Relaxed structures from a DFT study of one NO molecule in hydrogenated amorphous silicon carbonitride (SiCN:H) with 21% H (modelled as Si46N32C26H28)

They can include metastable forms, forms that only their symmetry keeps from distorting, and reference structures, such as a clean host or a free molecule. Many lattices were held, and may come from another functional. Learned potentials proposed many of the starting structures, and made any amorphous part.

A cell of the film with one added NO (26 C, 28 H, 33 N, 1 O and 46 Si atoms, net moment 1 μB), relaxed in r2SCAN+rVV10:
134
Lattice="11.3335 0.0023 -0.0803 0.0021 11.3326 0.0532 -0.0801 0.0533 11.3846" pbc="T T T"
C 6.938 3.21 0.133
H 10.335 8.077 0.099
N 0.326 1.191 0.203
H 0.292 5.001 0.392
Si 2.73 4.593 0.597
H 6.845 4.152 0.686
Si 10.511 4.095 0.815
H 2.687 10.933 0.806
N 1.155 7.604 0.924
H 8.471 5.577 1.011
C 2.535 2.884 1.051
O 1.822 8.552 1.102
N 7.059 0.035 1.268
N 4.895 1.451 1.323
N 9.181 1.546 1.348
Si 6.523 1.794 1.419
C 10.174 10.44 1.436
Si 10.863 1.141 1.645
H 1.556 3.046 1.649
C 9.101 4.987 1.689
N 11.209 3.059 1.967
Si 8.64 11.326 1.964
H 10.558 9.718 2.175
Si 3.729 2.195 2.32
C 2.591 5.457 2.253
H 9.61 5.727 2.34
H 1.602 5.939 2.314
H 3.318 6.272 2.386
H 6.566 8.217 2.427
N 7.036 2.591 2.823
H 1.96 0.646 2.865
N 2.972 0.773 2.896
Si 8.083 4.073 3.028
H 6.084 5.341 2.978
H 8.241 8.304 2.999
C 7.191 8.322 3.325
H 2.341 8.587 3.331
C 11.205 0.935 3.595
Si 10.928 2.842 3.623
N 4.222 3.355 3.625
C 6.763 5.125 3.832
C 8.286 11.257 3.765
Si 2.755 4.365 3.894
N 4.941 9.977 3.933
Si 7.868 1.771 4.134
Si 6.763 9.996 4.106
Si 3.774 11.305 4.245
C 9.16 3.172 4.272
N 2.512 8.484 4.332
C 1.321 3.307 4.537
Si 10.12 11.003 4.488
Si 6.915 6.93 4.569
Si 5.705 3.675 4.68
H 4.667 0.985 4.796
H 2.424 6.457 4.798
Si 4.212 8.652 4.858
N 10.853 9.386 4.876
Si 1.204 1.378 5
N 2.942 5.612 5.083
N 5.226 7.216 5.116
N 6.732 2.247 5.416
C 2.265 11.163 5.392
Si 1.335 9.267 5.456
N 8.314 7.242 5.661
N 6.934 10.078 5.831
N 10.492 4.756 5.935
Si 9.842 8.211 5.868
N 9.686 0.175 6.012
Si 9.014 3.923 6.008
Si 4.298 6.016 6.058
H 10.901 7.231 6.054
Si 0.638 3.854 6.217
N 5.149 4.53 6.162
H 10.581 5.579 6.52
C 0.462 2.022 6.642
C 4.086 9.269 6.55
Si 8.377 10.563 6.64
H 3.338 3.076 6.716
N 7.763 4.886 6.874
N 1.533 8.499 6.964
Si 5.678 10.038 7.022
Si 3.079 10.804 7.007
Si 10.183 1.441 7.064
Si 7.367 1.892 7.063
N 8.945 2.591 7.077
Si 8.39 6.427 7.251
H 1.617 5.824 7.362
C 9.155 9.094 7.436
Si 6.212 4.352 7.509
H 9.812 6.415 7.631
N 7.697 0.294 7.71
C 3.187 2.721 7.74
C 1.22 4.866 7.7
N 3.869 6.642 7.708
Si 3.067 8.251 7.658
C 4.636 11.368 7.89
Si 1.652 1.686 8.013
H 10.097 9.367 7.979
C 6.244 2.682 8.158
H 0.282 5.09 8.234
Si 4.64 1.782 8.331
C 1.765 11.17 8.301
N 6.22 9.25 8.49
N 7.741 7.01 8.738
C 10.304 0.826 8.828
Si 7.835 8.71 8.827
Si 0.111 10.788 8.818
Si 2.267 3.948 8.895
N 5.609 4.891 9.104
Si 8.648 0.168 9.154
H 6.988 6.495 9.189
Si 4.366 6.061 9.293
N 3.33 9.062 9.324
Si 4.87 9.993 9.273
H 7.096 1.642 9.553
C 1.284 2.561 9.617
Si 5.894 3.288 9.903
Si 2.134 10.204 9.911
N 4.602 2.087 10.078
Si 10.956 2.091 10.122
H 2.152 6.033 10.14
C 2.902 5.216 10.221
H 4.849 7.163 10.151
N 0.341 9.816 10.183
C 8.479 9.856 10.194
C 7.753 1.168 10.269
N 9.864 3.296 10.747
N 5.418 10.713 10.72
C 2.759 0.078 11.133
Si 7.084 10.95 11.064
Si 4.448 0.754 11.177
Si 1.84 1.691 11.179
Si 10.164 9.592 11.18
Si 8.491 2.42 11.322

A cell of the film with one added NO (26 C, 28 H, 33 N, 1 O and 46 Si atoms, net moment 1 μB), relaxed in r2SCAN+rVV10:
134
Lattice="11.3335 0.0023 -0.0803 0.0021 11.3326 0.0532 -0.0801 0.0533 11.3846" pbc="T T T"
C 6.929 3.207 0.132
H 10.335 8.067 0.118
N 0.321 1.189 0.202
H 0.251 5.04 0.399
Si 2.752 4.588 0.597
O 2.198 8.146 0.616
H 6.837 4.15 0.684
Si 10.496 4.102 0.815
H 2.673 10.932 0.809
C 2.531 2.883 1.048
H 8.449 5.572 1.013
N 7.052 0.035 1.265
N 4.887 1.447 1.323
N 9.175 1.55 1.35
Si 6.514 1.792 1.418
C 10.163 10.443 1.436
N 1.517 8.516 1.492
Si 10.855 1.136 1.642
H 1.548 3.055 1.641
C 9.08 4.982 1.689
N 11.205 3.066 1.962
Si 8.632 11.329 1.962
C 2.607 5.462 2.247
H 10.541 9.722 2.178
Si 3.72 2.19 2.321
H 9.587 5.723 2.341
H 1.649 6.007 2.267
H 3.377 6.239 2.378
H 6.562 8.211 2.424
N 7.026 2.587 2.823
H 1.95 0.637 2.859
N 2.962 0.767 2.893
Si 8.071 4.068 3.028
H 6.075 5.338 2.978
H 8.238 8.298 2.998
C 7.187 8.316 3.323
H 2.254 8.336 3.387
C 11.198 0.936 3.591
Si 10.922 2.843 3.617
N 4.212 3.353 3.624
C 6.753 5.121 3.832
C 8.279 11.255 3.762
Si 2.744 4.367 3.886
N 4.934 9.967 3.926
Si 7.86 1.767 4.134
Si 6.758 9.992 4.101
Si 3.764 11.294 4.239
C 9.152 3.169 4.27
N 2.505 8.465 4.366
C 1.311 3.308 4.533
Si 10.114 11.002 4.485
Si 6.91 6.924 4.567
Si 5.695 3.671 4.68
H 4.659 0.974 4.788
H 2.391 6.437 4.841
Si 4.208 8.644 4.854
N 10.849 9.384 4.877
Si 1.198 1.377 4.995
N 2.934 5.6 5.091
N 5.221 7.209 5.114
N 6.725 2.243 5.417
C 2.257 11.158 5.39
Si 1.325 9.272 5.465
N 8.31 7.239 5.659
N 6.931 10.077 5.826
N 10.487 4.753 5.934
Si 9.837 8.209 5.867
N 9.681 0.174 6.009
Si 9.009 3.919 6.006
H 10.897 7.228 6.05
Si 4.293 6.011 6.057
Si 0.633 3.852 6.215
N 5.144 4.527 6.162
H 10.574 5.573 6.524
C 4.082 9.27 6.542
C 0.459 2.019 6.641
Si 8.373 10.56 6.638
H 3.331 3.077 6.715
N 7.76 4.883 6.873
N 1.524 8.51 6.979
Si 5.675 10.038 7.015
Si 3.076 10.804 7.005
Si 10.179 1.438 7.062
Si 7.363 1.888 7.063
N 8.941 2.588 7.075
Si 8.385 6.425 7.249
H 1.607 5.824 7.365
C 9.151 9.092 7.434
Si 6.209 4.349 7.509
H 9.808 6.414 7.629
N 7.694 0.29 7.709
C 3.182 2.72 7.738
C 1.213 4.864 7.701
N 3.865 6.643 7.705
Si 3.068 8.254 7.657
C 4.633 0.037 7.83
Si 1.647 1.685 8.012
H 10.093 9.366 7.976
C 6.24 2.681 8.159
H 0.275 5.083 8.235
Si 4.636 1.781 8.328
C 1.762 11.171 8.302
N 6.219 9.25 8.483
N 7.737 7.008 8.736
C 10.302 0.823 8.828
Si 7.833 8.708 8.826
Si 0.109 10.786 8.822
Si 2.263 3.946 8.894
N 5.604 4.889 9.102
Si 8.646 0.163 9.154
H 6.985 6.493 9.188
Si 4.362 6.061 9.29
N 3.337 9.067 9.31
Si 4.873 9.996 9.265
H 7.093 1.639 9.552
C 1.279 2.56 9.617
Si 5.888 3.285 9.902
Si 2.134 10.197 9.906
N 4.596 2.083 10.076
Si 10.95 2.091 10.122
H 2.153 6.031 10.146
H 4.842 7.164 10.149
C 2.902 5.212 10.22
N 0.341 9.807 10.182
C 8.479 9.851 10.194
C 7.751 1.166 10.268
N 9.858 3.297 10.746
N 5.416 10.712 10.715
C 2.753 0.071 11.134
Si 7.082 10.947 11.062
Si 4.443 0.75 11.176
Si 1.835 1.687 11.177
Si 10.168 9.577 11.189
Si 8.485 2.42 11.32

A cell of the film with one added NO (26 C, 28 H, 33 N, 1 O and 46 Si atoms, net moment 1 μB), relaxed in r2SCAN+rVV10:
134
Lattice="11.3335 0.0023 -0.0803 0.0021 11.3326 0.0532 -0.0801 0.0533 11.3846" pbc="T T T"
C 6.931 3.195 0.138
H 10.324 8.054 0.119
N 0.329 1.195 0.213
H 0.196 5.064 0.381
O 6.377 6.66 0.542
Si 2.799 4.601 0.601
H 6.847 4.129 0.699
Si 10.487 4.104 0.813
H 2.673 10.924 0.814
C 2.548 2.894 1.046
H 8.452 5.561 1.004
N 5.458 6.251 1.132
N 7.059 0.024 1.276
N 4.891 1.439 1.332
N 9.177 1.543 1.355
Si 6.519 1.782 1.425
C 10.175 10.437 1.445
Si 10.86 1.144 1.65
H 1.567 3.078 1.633
C 9.07 4.974 1.692
N 11.205 3.073 1.964
Si 8.641 11.322 1.971
C 2.534 5.473 2.234
H 1.509 5.881 2.226
H 10.56 9.72 2.189
Si 3.725 2.195 2.323
H 9.581 5.72 2.336
H 3.195 6.336 2.385
H 6.576 8.253 2.442
N 7.023 2.586 2.83
H 1.95 0.658 2.877
N 2.963 0.776 2.897
Si 8.066 4.068 3.033
H 6.044 5.328 3.019
H 8.248 8.316 3.017
C 7.197 8.333 3.34
H 2.328 8.551 3.324
C 11.197 0.943 3.598
Si 10.921 2.851 3.62
N 4.21 3.368 3.617
C 6.755 5.121 3.849
C 8.282 11.261 3.772
Si 2.735 4.38 3.875
N 4.941 9.985 3.935
Si 7.861 1.77 4.141
Si 6.763 10.004 4.116
Si 3.767 11.31 4.247
C 9.15 3.173 4.275
N 2.508 8.493 4.326
C 1.311 3.313 4.538
Si 10.114 11.007 4.493
Si 6.909 6.934 4.574
Si 5.691 3.669 4.686
H 4.658 0.993 4.798
H 2.416 6.469 4.788
Si 4.209 8.657 4.852
N 10.847 9.388 4.877
Si 1.196 1.385 5.003
N 2.931 5.62 5.066
N 5.218 7.218 5.11
N 6.724 2.244 5.425
C 2.258 11.169 5.395
Si 1.327 9.275 5.452
N 8.308 7.242 5.667
N 6.93 10.082 5.84
N 10.484 4.756 5.941
Si 9.836 8.212 5.873
N 9.683 0.174 6.02
Si 9.006 3.921 6.012
Si 4.286 6.015 6.042
H 10.896 7.231 6.055
Si 0.631 3.856 6.22
N 5.135 4.529 6.163
H 10.571 5.577 6.528
C 4.081 9.272 6.546
C 0.456 2.024 6.647
Si 8.374 10.562 6.649
H 3.332 3.073 6.721
N 7.754 4.884 6.876
N 1.525 8.507 6.959
Si 5.673 10.037 7.027
Si 3.071 10.804 7.01
Si 10.179 1.44 7.072
Si 7.362 1.889 7.072
N 8.94 2.589 7.082
Si 8.382 6.425 7.256
H 1.612 5.824 7.365
C 9.151 9.092 7.442
Si 6.202 4.35 7.511
H 9.804 6.412 7.636
Si 3.059 8.252 7.648
N 7.695 0.292 7.719
C 3.181 2.718 7.744
C 1.214 4.867 7.705
N 3.848 6.638 7.68
C 4.63 11.366 7.896
Si 1.644 1.684 8.017
H 10.094 9.363 7.985
C 6.236 2.682 8.165
H 0.277 5.091 8.238
Si 4.633 1.779 8.337
C 1.756 11.169 8.306
N 6.216 9.248 8.494
N 7.733 7.006 8.742
C 10.301 0.822 8.839
Si 7.832 8.706 8.835
Si 0.105 10.781 8.833
Si 2.262 3.946 8.898
N 5.597 4.891 9.105
Si 8.645 0.159 9.164
H 6.985 6.489 9.199
Si 4.348 6.061 9.258
N 3.324 9.062 9.321
Si 4.867 9.99 9.276
H 7.084 1.631 9.563
C 1.279 2.561 9.622
Si 5.885 3.286 9.909
Si 2.13 10.203 9.91
N 4.594 2.08 10.085
Si 10.952 2.089 10.131
H 4.804 7.205 10.051
C 2.904 5.221 10.217
H 2.145 6.031 10.153
N 0.345 9.803 10.197
C 8.48 9.846 10.203
C 7.744 1.157 10.276
N 9.852 3.288 10.748
N 5.414 10.703 10.727
C 2.754 0.07 11.141
Si 7.083 10.937 11.072
Si 4.445 0.745 11.185
Si 1.842 1.693 11.182
Si 10.17 9.563 11.2
Si 8.484 2.409 11.324

A cell of the film with one added NO (26 C, 28 H, 33 N, 1 O and 46 Si atoms, net moment 1 μB), relaxed in r2SCAN+rVV10:
134
Lattice="11.3335 0.0023 -0.0803 0.0021 11.3326 0.0532 -0.0801 0.0533 11.3846" pbc="T T T"
C 6.935 3.202 0.14
H 10.327 8.053 0.124
N 0.332 1.193 0.216
N 5.945 6.918 0.244
H 0.219 5.049 0.385
Si 2.773 4.604 0.609
H 6.836 4.14 0.694
Si 10.49 4.103 0.817
H 2.681 10.924 0.821
C 2.547 2.894 1.049
H 8.437 5.56 1.01
O 5.324 6.266 1.013
N 7.06 0.027 1.28
N 4.894 1.444 1.333
N 9.18 1.543 1.357
Si 6.522 1.787 1.428
C 10.177 10.437 1.449
H 1.566 3.07 1.638
Si 10.862 1.142 1.653
C 9.072 4.979 1.691
N 11.206 3.073 1.968
Si 8.642 11.323 1.974
C 2.527 5.474 2.244
H 10.56 9.72 2.193
Si 3.728 2.198 2.325
H 9.579 5.729 2.332
H 1.508 5.894 2.253
H 3.204 6.327 2.384
H 6.58 8.236 2.436
N 7.027 2.588 2.834
H 1.955 0.657 2.878
N 2.968 0.777 2.9
Si 8.072 4.071 3.037
H 6.082 5.335 2.998
H 8.252 8.313 3.016
C 7.2 8.327 3.337
H 2.335 8.545 3.327
C 11.202 0.94 3.601
Si 10.925 2.848 3.624
N 4.212 3.369 3.619
C 6.761 5.122 3.847
C 8.286 11.259 3.775
Si 2.736 4.378 3.88
N 4.944 9.984 3.94
Si 7.865 1.77 4.143
Si 6.767 9.999 4.116
Si 3.772 11.311 4.25
C 9.156 3.171 4.278
N 2.512 8.49 4.33
C 1.316 3.309 4.542
Si 10.118 11.005 4.496
Si 6.916 6.929 4.572
Si 5.699 3.673 4.679
H 4.662 0.993 4.801
H 2.422 6.468 4.791
Si 4.213 8.656 4.856
N 10.851 9.386 4.881
Si 1.201 1.382 5.006
N 2.934 5.619 5.072
N 5.224 7.218 5.112
N 6.73 2.244 5.427
C 2.264 11.166 5.398
Si 1.331 9.272 5.455
N 8.311 7.24 5.67
N 6.935 10.076 5.842
N 10.489 4.751 5.947
Si 9.841 8.208 5.876
N 9.688 0.17 6.023
Si 9.011 3.916 6.014
Si 4.295 6.013 6.038
H 10.9 7.226 6.054
Si 0.635 3.851 6.223
N 5.141 4.527 6.163
H 10.575 5.571 6.536
C 4.085 9.268 6.552
C 0.461 2.019 6.652
H 3.337 3.071 6.723
Si 8.378 10.558 6.652
N 7.761 4.88 6.88
N 1.528 8.502 6.962
Si 5.679 10.033 7.031
Si 3.077 10.802 7.013
Si 10.183 1.435 7.076
Si 7.367 1.885 7.073
N 8.945 2.585 7.085
Si 8.386 6.422 7.258
H 1.617 5.821 7.364
C 9.155 9.088 7.446
Si 6.209 4.345 7.507
H 9.81 6.41 7.635
N 7.698 0.288 7.722
C 3.186 2.716 7.747
C 1.22 4.865 7.707
N 3.853 6.636 7.685
Si 3.06 8.252 7.653
C 4.635 11.362 7.899
Si 1.649 1.68 8.021
H 10.098 9.36 7.989
C 6.24 2.679 8.166
H 0.283 5.091 8.241
Si 4.638 1.776 8.339
C 1.763 11.164 8.312
N 6.22 9.242 8.499
N 7.74 7.003 8.746
C 10.306 0.818 8.842
Si 7.837 8.701 8.843
Si 0.11 10.777 8.839
Si 2.265 3.942 8.9
N 5.598 4.886 9.101
Si 8.649 0.157 9.168
Si 4.343 6.038 9.245
H 7.012 6.479 9.225
N 3.333 9.052 9.331
Si 4.874 9.988 9.282
H 7.088 1.627 9.566
C 1.284 2.559 9.626
Si 5.891 3.281 9.912
Si 2.136 10.198 9.918
N 4.598 2.08 10.086
Si 10.955 2.087 10.134
H 2.142 6.039 10.145
H 4.828 7.178 10.094
C 2.9 5.231 10.226
N 0.351 9.8 10.202
C 8.485 9.846 10.207
C 7.749 1.157 10.279
N 5.419 10.707 10.729
N 9.857 3.288 10.751
C 2.759 0.068 11.146
Si 7.087 10.937 11.077
Si 4.45 0.746 11.189
Si 1.844 1.69 11.187
Si 10.172 9.562 11.205
Si 8.486 2.412 11.327

A cell of the film with one added NO (26 C, 28 H, 33 N, 1 O and 46 Si atoms, net moment 1 μB), relaxed in r2SCAN+rVV10:
134
Lattice="11.3335 0.0023 -0.0803 0.0021 11.3326 0.0532 -0.0801 0.0533 11.3846" pbc="T T T"
C 6.903 3.217 0.138
N 0.283 1.175 0.221
H 10.251 8.11 0.219
H 0.582 4.775 0.434
Si 2.434 4.613 0.588
H 6.801 4.158 0.693
Si 10.501 4.051 0.85
H 2.646 10.913 0.833
H 8.508 5.597 1.025
C 2.484 2.878 1.069
N 7.015 0.036 1.279
N 4.859 1.455 1.334
N 9.139 1.546 1.358
Si 6.484 1.799 1.426
C 10.133 10.458 1.472
Si 10.819 1.116 1.665
H 1.531 2.957 1.692
C 9.122 5.002 1.71
N 11.156 3.025 2.001
Si 8.587 11.335 1.985
H 10.511 9.73 2.206
Si 3.69 2.218 2.318
C 2.5 5.484 2.259
H 3.382 6.144 2.321
H 9.62 5.729 2.382
H 1.637 6.156 2.385
H 6.512 8.227 2.434
N 7.002 2.597 2.828
H 1.932 0.656 2.868
N 2.941 0.797 2.921
Si 8.058 4.071 3.041
H 6.054 5.337 2.972
H 8.188 8.307 3.007
C 7.137 8.326 3.332
H 2.286 8.537 3.339
C 11.159 0.917 3.615
N 4.172 3.381 3.622
Si 10.883 2.82 3.655
C 6.728 5.129 3.83
C 8.232 11.258 3.783
Si 2.687 4.383 3.887
N 4.893 9.981 3.952
Si 7.817 1.77 4.148
Si 6.712 9.996 4.122
C 9.116 3.159 4.29
N 2.462 8.48 4.342
Si 3.73 11.314 4.266
C 1.275 3.294 4.547
Si 10.069 10.993 4.507
Si 6.862 6.931 4.571
Si 5.651 3.683 4.681
H 4.619 0.987 4.832
H 2.368 6.463 4.815
Si 4.162 8.648 4.868
N 10.801 9.375 4.889
Si 1.163 1.365 5.014
N 2.882 5.614 5.094
N 5.174 7.209 5.124
N 6.682 2.247 5.426
C 2.22 11.152 5.408
Si 1.286 9.262 5.468
N 8.261 7.24 5.662
N 6.886 10.067 5.848
N 10.443 4.746 5.938
Si 9.792 8.201 5.882
N 9.635 0.162 6.03
Si 8.966 3.912 6.024
Si 4.238 6.011 6.07
H 10.851 7.221 6.069
Si 0.59 3.837 6.217
N 5.096 4.528 6.166
H 10.54 5.565 6.526
C 4.037 9.255 6.565
C 0.415 2.005 6.654
H 3.29 3.05 6.723
Si 8.327 10.552 6.659
N 7.707 4.872 6.877
N 1.483 8.496 6.976
Si 5.628 10.024 7.038
Si 3.03 10.787 7.025
Si 10.138 1.427 7.079
Si 7.319 1.885 7.075
N 8.9 2.58 7.094
Si 8.324 6.418 7.245
H 1.529 5.81 7.385
Si 6.152 4.343 7.519
C 9.108 9.082 7.453
H 9.743 6.402 7.619
N 7.649 0.286 7.726
C 3.14 2.698 7.748
C 1.166 4.829 7.696
N 3.809 6.629 7.725
Si 3.017 8.236 7.672
C 4.588 11.354 7.905
Si 1.604 1.667 8.025
H 10.055 9.35 7.994
C 6.194 2.674 8.17
H 0.218 5.005 8.223
Si 4.593 1.768 8.344
C 1.713 11.15 8.321
N 6.177 9.246 8.508
N 7.666 7.001 8.724
C 10.263 0.807 8.844
Si 7.788 8.698 8.844
Si 0.061 10.756 8.84
Si 2.22 3.932 8.899
N 5.543 4.878 9.114
Si 8.604 0.159 9.167
H 6.916 6.487 9.181
Si 4.289 6.04 9.322
N 3.286 9.052 9.342
Si 4.827 9.985 9.29
H 7.065 1.649 9.564
C 1.245 2.539 9.631
O 11.175 6.712 9.697
Si 5.841 3.284 9.914
Si 2.093 10.194 9.93
H 2.051 6.009 10.04
N 4.557 2.075 10.091
Si 10.924 2.067 10.136
C 2.805 5.213 10.216
H 4.79 7.142 10.171
N 0.293 9.791 10.22
C 8.437 9.849 10.215
C 7.721 1.172 10.281
N 10.276 6.522 10.424
N 5.378 10.71 10.734
N 9.852 3.303 10.77
Si 7.043 10.951 11.077
C 2.717 0.06 11.16
Si 4.407 0.749 11.196
Si 1.8 1.681 11.203
Si 10.121 9.608 11.222
Si 8.455 2.427 11.334

A cell of the film with one added NO (26 C, 28 H, 33 N, 1 O and 46 Si atoms, net moment 1 μB), relaxed in r2SCAN+rVV10:
134
Lattice="11.3335 0.0023 -0.0803 0.0021 11.3326 0.0532 -0.0801 0.0533 11.3846" pbc="T T T"
C 6.973 3.195 0.119
H 10.365 8.046 0.102
N 0.369 1.187 0.195
N 5.974 6.908 0.221
H 0.259 5.042 0.365
Si 2.808 4.599 0.589
H 6.875 4.132 0.674
Si 10.528 4.096 0.796
H 2.718 10.918 0.8
C 2.584 2.888 1.028
H 8.475 5.554 0.99
O 5.381 6.208 0.971
N 7.097 0.021 1.258
N 4.932 1.438 1.312
N 9.217 1.536 1.336
Si 6.56 1.78 1.407
C 10.215 10.43 1.428
Si 10.899 1.136 1.632
H 1.603 3.064 1.617
C 9.109 4.973 1.67
N 11.244 3.065 1.947
Si 8.68 11.316 1.952
C 2.567 5.469 2.224
H 1.552 5.899 2.234
H 10.597 9.713 2.172
Si 3.766 2.192 2.304
H 9.617 5.722 2.312
H 3.252 6.316 2.362
H 6.613 8.228 2.415
N 7.064 2.581 2.813
H 1.992 0.651 2.857
N 3.005 0.772 2.879
Si 8.11 4.065 3.016
H 6.118 5.328 2.978
H 8.286 8.305 2.992
C 7.234 8.32 3.315
H 2.369 8.542 3.308
C 11.24 0.933 3.58
Si 10.962 2.842 3.603
N 4.25 3.363 3.598
C 6.798 5.115 3.827
C 8.323 11.252 3.754
Si 2.773 4.372 3.86
N 4.98 9.977 3.919
Si 7.902 1.763 4.122
Si 6.803 9.992 4.094
Si 3.809 11.305 4.229
C 9.193 3.164 4.257
N 2.548 8.484 4.311
C 1.353 3.303 4.522
Si 10.155 10.999 4.475
Si 6.952 6.922 4.551
Si 5.736 3.667 4.659
H 4.7 0.987 4.78
H 2.459 6.462 4.771
Si 4.249 8.649 4.835
N 10.888 9.38 4.86
Si 1.238 1.376 4.985
N 2.971 5.613 5.052
N 5.261 7.212 5.092
N 6.767 2.237 5.406
Si 1.367 9.266 5.435
C 2.301 11.16 5.377
N 8.348 7.235 5.649
N 6.972 10.07 5.82
N 10.526 4.745 5.926
Si 9.877 8.202 5.854
N 9.725 0.164 6.002
Si 9.049 3.91 5.993
Si 4.332 6.007 6.017
H 10.937 7.22 6.031
N 5.178 4.521 6.142
Si 0.672 3.845 6.202
H 10.612 5.565 6.515
C 4.122 9.262 6.531
C 0.498 2.013 6.631
Si 8.415 10.552 6.63
H 3.374 3.065 6.703
N 7.798 4.874 6.859
N 1.565 8.497 6.942
Si 5.716 10.027 7.01
Si 3.115 10.797 6.992
Si 10.22 1.429 7.055
Si 7.404 1.879 7.052
N 8.982 2.579 7.065
Si 8.424 6.416 7.237
H 1.653 5.815 7.343
C 9.192 9.082 7.425
Si 6.246 4.34 7.486
H 9.847 6.404 7.613
Si 3.097 8.247 7.632
N 7.735 0.281 7.7
C 3.223 2.71 7.726
C 1.256 4.859 7.687
N 3.889 6.63 7.664
C 4.672 11.356 7.878
Si 1.687 1.674 8
H 10.136 9.354 7.968
C 6.278 2.673 8.145
H 0.319 5.084 8.22
Si 4.675 1.77 8.318
C 1.801 11.158 8.291
N 6.257 9.236 8.478
N 7.778 6.997 8.724
C 10.343 0.812 8.821
Si 7.874 8.695 8.822
Si 0.148 10.771 8.818
Si 2.301 3.936 8.879
Si 8.687 0.15 9.146
N 5.635 4.88 9.081
Si 4.38 6.031 9.224
H 7.05 6.473 9.205
N 3.37 9.046 9.31
Si 4.911 9.981 9.261
H 7.125 1.621 9.545
C 1.321 2.552 9.605
Si 5.929 3.275 9.891
Si 2.174 10.192 9.897
N 4.635 2.074 10.066
Si 10.992 2.081 10.113
H 2.178 6.033 10.123
H 4.862 7.17 10.077
C 2.937 5.225 10.205
N 0.388 9.794 10.181
C 8.521 9.839 10.186
C 7.787 1.15 10.257
N 9.895 3.282 10.73
N 5.456 10.701 10.707
C 2.796 0.062 11.126
Si 7.124 10.931 11.056
Si 4.487 0.74 11.168
Si 1.882 1.684 11.166
Si 10.209 9.555 11.184
Si 8.524 2.405 11.306
